Relaxed point defects in LiAlSe2 (I-42d)

Each is one defect in a periodic cell, named by the atoms that it adds and removes. Nearby atoms may have rearranged, and its site needn't be the most stable one. Unless it was free, the lattice is the bulk crystal's, which may come from another functional.

One Al vacancy (Al15Li16Se32, net moment 1 μB), relaxed in r2SCAN:
63
Lattice="-11.7444 0 0 0 -11.7444 0 17.6167 17.6167 10.7687" pbc="T T T"
Li 0 0 0.031
Al -2.838 -8.853 0.114
Li -5.872 -5.872 0.058
Al -8.906 -2.892 0.114
Se -1.639 -1.541 1.231
Se 1.639 1.541 1.231
Se -7.486 -1.413 1.336
Se -4.258 1.413 1.336
Se -1.526 -7.351 1.442
Se -7.495 -7.321 1.367
Se -4.249 -4.423 1.367
Se 1.526 -4.394 1.442
Al -2.863 -0.041 2.643
Al 2.863 0.041 2.643
Al -2.915 -5.88 2.727
Al 2.915 -5.864 2.727
Li -5.881 -2.916 2.673
Li -0.067 -2.869 2.715
Li -5.864 2.916 2.673
Li 0.067 2.869 2.715
Se 1.229 -1.085 3.887
Se -1.229 1.085 3.887
Se 4.392 -4.521 4.046
Se -4.383 -1.324 4.026
Se 4.383 1.324 4.026
Se -4.392 4.521 4.046
Se -1.466 -4.542 4.11
Se 1.466 4.542 4.11
Li 2.786 -2.781 5.221
Li -2.786 2.781 5.221
Li -3.061 -3.005 5.301
Li 3.061 3.005 5.301
Al 5.872 0 5.356
Al 5.872 5.872 5.365
Al 0 5.872 5.472
Se 7.223 1.492 6.662
Se 10.409 4.309 6.729
Se 4.548 4.423 6.744
Se 7.197 7.321 6.744
Se 1.335 7.436 6.729
Se 4.521 10.252 6.662
Se 0.82 0.884 6.952
Se 10.925 10.861 6.952
Al 5.892 2.926 8.051
Li 8.827 5.838 8.072
Li 2.917 5.906 8.072
Al 5.852 8.818 8.051
Li 2.935 11.642 8.087
Li 8.81 11.847 8.087
Al 11.582 2.762 8.166
Al 11.907 8.983 8.166
Se 13.189 4.131 9.293
Se 10.3 7.614 9.293
Se 7.345 10.196 9.331
Se 4.399 13.293 9.331
Se 7.31 4.27 9.434
Se 4.434 7.474 9.434
Se 13.352 10.162 9.615
Se 10.137 13.327 9.615
Li 11.744 5.872 10.642
Al 8.826 8.888 10.696
Al 14.663 14.601 10.696
Li 5.872 11.744 10.763
